Relaxed structures: amorphous Si57Mg29Al14 oxide

A learned potential made each cell by melting and quenching, and set its density. DFT then relaxed only the atoms.

A cell of the glass (Al4Mg9O49Si17), relaxed in r2SCAN:
79
Lattice="10.172 0 0 0 10.172 0 0 0 10.172" pbc="T T T"
O 1.558 3.013 0.202
O 6.693 1.301 0.321
Mg 4.783 6.849 0.396
O 6.283 8.171 0.497
Si 7.866 7.909 0.677
Si 1.6 7.574 0.825
O 2.888 6.657 0.949
Al 8.789 4.979 1.029
O 1.906 9.173 0.982
O 8.679 9.282 0.982
O 7.306 4.082 1.07
Si 5.77 4.47 1.057
O 4.54 0.476 1.45
O 4.986 3.056 1.368
O 8.17 6.579 1.478
Mg 0.101 0.026 1.586
Si 5.683 1.618 1.615
Si 1.081 3.128 1.771
O 9.865 3.89 1.865
O 0.487 7.134 1.928
O 5.149 5.633 1.981
Mg 2.796 0.315 2.296
O 1.175 1.57 2.278
O 2.138 4.072 2.673
Mg 3.315 5.85 2.69
O 6.442 1.492 3.03
Si 0.686 7.631 3.478
O 0.344 9.252 3.466
O 2.235 7.291 3.76
O 2.943 10.031 4.239
O 3.192 2.401 4.329
Si 2.527 3.881 4.289
O 8.647 0.978 4.388
Si 7.057 1.094 4.482
O 3.657 4.992 4.475
O 9.879 6.962 4.588
Al 10.007 0.057 4.87
O 5.135 7.568 4.932
Mg 3.269 8.291 5.024
O 6.435 9.849 4.976
Si 2.661 1.134 5.156
O 1.283 3.973 5.275
Mg 5.11 5.696 5.447
O 1.018 1.284 5.474
O 6.597 2.209 5.583
Si 6.267 8.436 5.717
O 7.648 7.586 5.833
Si 9.273 7.572 5.976
O 9.811 9.085 6.18
Al 0.31 2.946 6.256
O 8.811 3.409 6.306
O 3.516 1.062 6.514
Si 7.26 3.287 6.604
O 6.286 4.616 6.587
O 2.919 8.399 6.979
O 9.765 6.675 7.248
O 5.628 8.575 7.219
O 4.446 6.205 7.439
Si 4.251 7.811 7.687
Si 3.876 1.725 7.93
O 0.811 2.63 7.865
O 4.062 3.294 7.905
Al 5.151 4.656 8.056
O 7.743 0.46 8.201
O 6.897 2.943 8.207
O 5.18 0.953 8.556
O 2.687 1.111 8.907
Si 6.744 1.463 8.852
Si 9.725 6.7 8.867
Mg 2.188 9.233 8.859
Si 1.236 1.934 9.215
O 8.497 7.737 9.238
O 4.017 8.291 9.242
Mg 9.004 9.717 9.189
O 0.924 7.556 9.438
O 9.559 5.33 9.625
O 0.352 0.642 9.658
O 5.397 5.089 9.72
Mg 5.234 9.659 10.052

A cell of the glass (Al4Mg9O49Si17), relaxed in r2SCAN:
79
Lattice="10.172 0 0 0 10.172 0 0 0 10.172" pbc="T T T"
O 8.35 2.847 0.303
Mg 3.564 9.181 0.369
O 5.643 9.27 0.57
O 1.636 9.318 0.665
O 1.196 3.327 1.088
O 9.885 0.08 1.401
O 7.006 1 1.635
O 4.296 5.979 1.617
Mg 8.812 1.625 1.946
Si 6.403 9.725 1.954
Si 0.722 4.084 2.44
O 0.483 5.668 2.356
Si 1.177 9.695 2.354
O 7.459 8.65 2.51
O 2.935 9.741 2.481
O 0.755 8.206 2.824
O 9.528 3.308 2.877
Si 4.646 6.285 3.15
O 5.382 9.913 3.23
O 1.893 3.858 3.491
Si 0.321 6.84 3.505
O 6.211 6.268 3.55
O 0.905 0.501 3.653
O 4 7.673 3.68
Si 3.954 9.306 3.652
Al 7.458 7.499 3.803
O 8.58 1.353 4.131
O 4.193 4.99 4.107
O 9.006 6.828 4.06
Si 8.823 2.977 4.371
Si 3.002 3.979 4.611
O 3.547 2.463 4.748
O 7.641 3.907 4.678
O 1.374 6.578 4.722
Mg 6.087 4.816 5.092
O 3.609 9.946 5.096
Al 0.179 1.054 5.155
Mg 7.482 0.152 5.337
O 10.102 2.871 5.379
O 6.992 8.312 5.358
Si 3.2 1.206 5.719
O 2.386 4.584 6.001
O 1.661 1.142 6.237
Si 1.742 6.162 6.244
O 6.392 1.21 6.38
O 9.243 0.364 6.475
O 5.407 3.729 6.586
O 6.212 6.02 6.645
Si 6.62 7.569 6.8
O 2.788 7.161 6.915
Mg 0.688 3.684 7.001
O 3.936 1.582 7.125
O 0.456 5.756 7.126
Si 5.478 2.204 7.171
O 5.429 8.373 7.597
O 7.829 7.7 7.851
Si 9.093 0.87 8.02
O 9.23 2.545 8.023
Al 6.087 4.661 8.003
Al 3.701 8.175 8.013
Mg 2.17 1.063 8.256
O 7.815 4.76 8.514
Mg 9.329 6.58 8.472
O 1.757 2.972 8.618
O 5.888 2.653 8.681
O 3.179 9.687 8.658
O 0.255 0.36 8.891
O 7.811 0.388 8.861
Mg 6.826 8.869 9.112
Si 8.784 3.669 9.194
O 5.147 5.26 9.328
O 10.122 4.629 9.443
O 3.736 7.414 9.656
O 9.625 8.089 9.745
Si 1.454 4.001 9.803
Mg 6.827 1.693 10.021
O 2.559 5.136 9.988
Si 3.976 5.912 10.166
Si 0.152 9.429 10.168

A cell of the glass (Al4Mg9O49Si17), relaxed in r2SCAN:
79
Lattice="10.172 0 0 0 10.172 0 0 0 10.172" pbc="T T T"
O 0.944 0.018 0.146
Al 8.554 4.2 0.092
Mg 6.361 9.205 0.162
O 4.886 0.391 0.298
Si 3.481 3.617 0.696
O 5.74 7.393 0.739
O 4.635 4.857 0.916
O 7.317 5.04 0.992
O 2.062 4.133 1.224
O 9.62 3.598 1.357
Mg 8.464 1.8 1.537
O 7.778 10.104 1.632
Si 4.197 0.863 1.693
O 4.101 2.516 1.734
Si 1.202 10.069 1.724
O 2.738 0.249 1.927
Si 0.696 4.346 2.047
Al 6.096 4.274 2.005
Mg 6.962 6.732 2.085
O 0.432 5.94 2.184
O 0.903 8.577 2.331
O 0.344 1.173 2.374
O 8.616 7.729 2.354
O 6.771 2.755 2.582
Si 10.157 7.343 2.88
O 4.959 0.379 2.995
Si 8.148 9.259 2.976
O 5.984 5.513 3.239
O 0.748 3.608 3.528
O 6.714 8.832 3.679
Si 0.226 2.027 3.812
O 8.795 2.272 3.929
O 9.235 9.67 4.031
Si 7.197 2.507 4.172
Si 5.736 10.011 4.281
O 9.935 6.95 4.44
O 6.615 1.114 4.771
O 2.414 5.422 4.835
O 1.002 1.423 5.031
Al 6.151 5.372 4.977
O 6.802 3.752 5.067
Mg 0.618 5.02 5.184
O 4.838 9.401 5.456
O 7.046 6.711 5.685
O 2.143 9.019 5.679
Mg 0.35 9.802 5.702
Al 8.737 7.081 5.794
Si 3.209 5.117 6.149
O 4.804 5.606 6.101
Si 3.466 9.444 6.41
O 9.365 5.628 6.512
O 3.367 3.583 6.647
O 8.841 8.658 6.58
Mg 1.887 2.088 6.761
O 0.618 3.643 6.777
O 3.432 0.672 7.228
Mg 5.754 7.178 7.233
O 8.251 3.305 7.389
O 2.562 5.987 7.439
Si 9.531 4.329 7.49
O 3.928 8.219 7.528
O 0.668 0.414 7.651
O 7.876 0.707 7.836
Mg 4.818 3.996 7.925
Si 8.137 9.276 7.925
O 5.914 2.409 8.19
Si 7.497 2.208 8.298
Si 2.779 7.309 8.323
O 6.744 8.592 8.384
O 1.488 8.206 8.632
O 5.502 5.74 8.716
Mg 4.391 1.339 8.758
Si 0.584 9.553 8.861
O 9.53 4.842 9.018
O 9.218 9.032 9.114
O 3.579 3.09 9.381
O 3.409 6.875 9.778
O 7.962 2.526 9.864
Si 4.889 6.282 10.096

A cell of the glass (Al4Mg8O48Si17), relaxed in r2SCAN:
77
Lattice="10.101 0 0 0 10.101 0 0 0 10.101" pbc="T T T"
O 5.105 3.579 0.34
O 4.51 0.812 0.374
O 2.4 6.738 0.502
O 7.567 9.398 0.523
Si 8.537 8.081 0.637
O 10.01 8.671 0.982
Si 4.956 2.148 1.084
O 9.787 2.291 1.173
O 2.292 9.828 1.259
Mg 7.925 3.026 1.699
O 6.416 1.828 1.773
O 8.094 7.163 1.955
Si 1.097 9.062 1.95
O 3.716 2.41 2.148
Si 2.651 6.526 2.063
Mg 6.829 10.031 2.248
O 4.232 6.748 2.3
Mg 3.654 0.266 2.53
O 2.367 4.954 2.468
Si 0.22 1.802 2.67
O 1.635 7.685 2.716
O 5.192 9.169 2.791
O 0.407 0.179 2.96
Si 2.864 3.508 3.042
O 1.46 2.67 3.228
O 8.891 2.228 3.41
Si 4.906 7.712 3.425
Si 7.82 7.605 3.51
O 8.032 9.207 3.604
O 6.335 7.076 3.904
O 6.759 3.369 4.248
O 3.932 3.752 4.226
O 2.983 0.093 4.299
O 8.911 7.069 4.609
O 3.788 7.682 4.582
Si 8.26 2.937 4.782
Mg 9.724 9.141 4.786
O 9.162 4.22 5.017
Si 5.304 3.511 5.076
Si 2.895 8.918 5.232
O 1.355 8.527 5.575
Al 9.083 5.76 5.758
O 5.236 2.172 5.906
O 5.44 4.891 5.911
O 8.273 1.857 5.978
O 0.724 1.516 6.572
O 3.724 9.017 6.654
O 9.196 9.573 6.728
O 0.258 6.078 6.932
Si 9.351 1.067 6.969
O 2.031 3.865 7.035
O 7.795 5.623 6.961
Si 6.178 5.737 7.046
O 5.765 7.284 7.033
Mg 0.523 8.24 7.341
Al 5.113 1.372 7.411
Al 2.027 2.19 7.518
Si 4.896 8.517 7.616
O 3.475 1.315 7.834
Si 1.26 5.042 7.762
O 5.84 9.852 7.83
O 2.385 6.115 8.228
O 8.949 1.488 8.535
O 6.242 2.256 8.519
O 5.898 5.019 8.48
O 1.746 8.659 8.791
O 0.173 4.325 8.86
Mg 8.591 5.425 8.874
O 4.217 7.967 9.003
Mg 7.216 0.465 9.104
O 1.503 1.924 9.203
Si 2.681 7.406 9.168
Si 6.255 3.681 9.306
O 8.634 7.215 9.416
Mg 2.746 0.37 9.525
Al 10.069 2.583 9.505
O 7.729 3.903 10.001

A cell of the glass (Al4Mg9O49Si17), relaxed in r2SCAN:
79
Lattice="10.172 0 0 0 10.172 0 0 0 10.172" pbc="T T T"
O 8.191 6.909 0.56
Si 3.604 2.687 0.78
Al 6.701 3.147 0.839
Si 6.949 5.983 0.968
O 2.163 3.462 1.057
O 3.412 6.095 1.065
Mg 2.868 9.562 1.127
Al 1.224 1.811 1.169
O 4.997 3.327 1.216
Si 9.832 9.128 1.174
Mg 1.487 5.294 1.34
O 8.342 9.742 1.254
O 0.902 10.155 1.348
O 3.076 1.291 1.46
O 7.495 4.575 1.588
O 7.233 1.853 1.846
O 5.915 6.71 1.994
Si 4.234 6.796 2.325
O 10.105 8.054 2.331
Si 7.534 0.405 2.415
O 10.105 2.423 2.36
O 3.774 8.371 2.389
Mg 8.864 4.223 2.932
O 0.012 5.588 2.906
O 6.347 9.825 3.198
O 8.693 0.452 3.632
O 4.119 5.9 3.615
Si 10.013 7.048 3.601
Si 9.748 1.686 3.781
Mg 4.455 9.438 3.939
O 7.495 4.898 4.417
Mg 5.864 5.926 4.4
O 0.889 1.289 4.532
O 1.15 7.186 4.532
O 8.851 2.836 4.587
O 8.772 7.496 4.589
Mg 7.268 8.847 4.701
O 6.125 2.729 4.866
O 5.431 7.972 4.9
O 3.743 1.394 4.996
O 2.635 9.271 5.147
Si 7.49 3.527 5.217
Al 2.165 0.754 5.523
Si 1.956 7.891 5.72
Si 5.015 1.976 5.791
O 3.168 6.891 6.115
O 5.81 0.665 6.316
Si 4.722 7.358 6.26
O 5.738 6.142 6.57
Mg 9.155 7.746 6.624
O 7.592 8.995 6.691
O 4.585 3.02 6.941
O 7.556 3.702 6.869
O 0.913 8.255 6.932
O 1.468 0.902 7.173
O 4.545 8.618 7.245
Si 6.791 0.013 7.443
O 2.043 3.367 7.649
O 7.912 1.13 7.773
O 9.745 2.885 7.81
Mg 6.979 5.514 7.945
Si 1.014 2.21 8.091
Si 8.177 2.679 8.067
Si 3.581 3.516 8.122
O 8.7 6.601 8.181
O 3.82 5.026 8.541
Mg 1.322 9.51 8.487
Si 4.577 8.986 8.815
O 5.911 9.961 8.809
O 3.791 2.462 9.336
O 3.13 9.522 9.327
O 7.471 3.164 9.403
O 0.944 1.585 9.571
Si 9.426 6.837 9.633
O 4.873 7.676 9.646
O 6.144 5.497 9.802
Al 4.419 6.026 9.774
O 10.03 8.458 9.806
O 0.41 5.863 10.046

A cell of the glass (Al4Mg8O48Si17), relaxed in r2SCAN:
77
Lattice="10.101 0 0 0 10.101 0 0 0 10.101" pbc="T T T"
O 1.602 0.13 0.001
Si 6.346 2.685 0.103
Mg 0.839 8.41 0.14
Si 2.96 0.873 0.463
O 7.755 3.341 0.572
O 5.641 6.127 0.616
Si 1.533 3.379 0.895
O 2.232 4.826 1.238
Al 8.5 0.031 1.444
O 5.604 2.031 1.399
O 2.58 2.194 1.369
O 2.546 7.616 1.425
O 6.781 9.732 1.394
O 4.019 10.043 1.483
O 0.1 3.379 1.614
O 7.88 6.88 1.824
O 9.639 8.824 1.779
Si 8.648 3.037 1.932
Si 5.584 0.526 2.021
Si 1.993 6.206 2.062
O 0.396 6.39 2.214
O 8.587 1.493 2.344
Si 9.237 7.393 2.491
Mg 6.157 6.337 2.586
Al 3.56 8.542 2.642
O 8.035 4.027 3.03
O 5.167 7.982 3.227
O 2.865 6.193 3.445
O 5.573 0.439 3.625
O 2.623 9.25 3.899
O 9.082 7.596 4.088
Al 6.053 9.028 4.416
O 6.488 5.541 4.463
Si 7.553 4.298 4.573
O 1.949 1.614 4.723
O 2.994 4.039 4.889
Si 1.876 0 5.039
Si 2.751 5.644 4.984
O 7.737 9.59 4.977
O 0.292 9.716 5.048
Si 9.134 8.736 5.247
O 6.98 3.038 5.317
O 8.903 4.821 5.333
O 1.213 5.898 5.441
Si 2.277 2.84 5.71
Mg 7.303 1.31 5.901
O 3.743 6.346 6.023
O 5.882 8.165 6.008
Si 0.137 4.917 6.18
Mg 5.73 6.185 6.195
O 0.892 3.469 6.356
O 2.501 9.942 6.522
O 9.25 8.004 6.693
O 5.471 0.516 6.755
O 3.225 2.391 6.959
Si 5.702 9.092 7.344
O 8.65 1.07 7.438
Al 3.753 0.656 7.469
O 9.918 5.606 7.607
Mg 3.126 7.202 7.786
Si 9.934 7.207 7.97
O 4.309 8.819 8.092
O 6.203 6.097 8.208
O 1.334 7.688 8.363
O 7.004 9.165 8.357
Si 7.796 0.489 8.663
Mg 3.303 3.414 8.674
O 3.671 5.461 8.762
Mg 0.353 1.377 8.903
O 6.648 1.539 9.121
O 3.721 1.309 9.191
Si 5.194 5.447 9.318
O 1.397 3.07 9.403
O 9.153 7.482 9.354
O 5.344 3.764 9.495
O 8.925 0.387 9.845
Mg 7.355 7.017 9.932
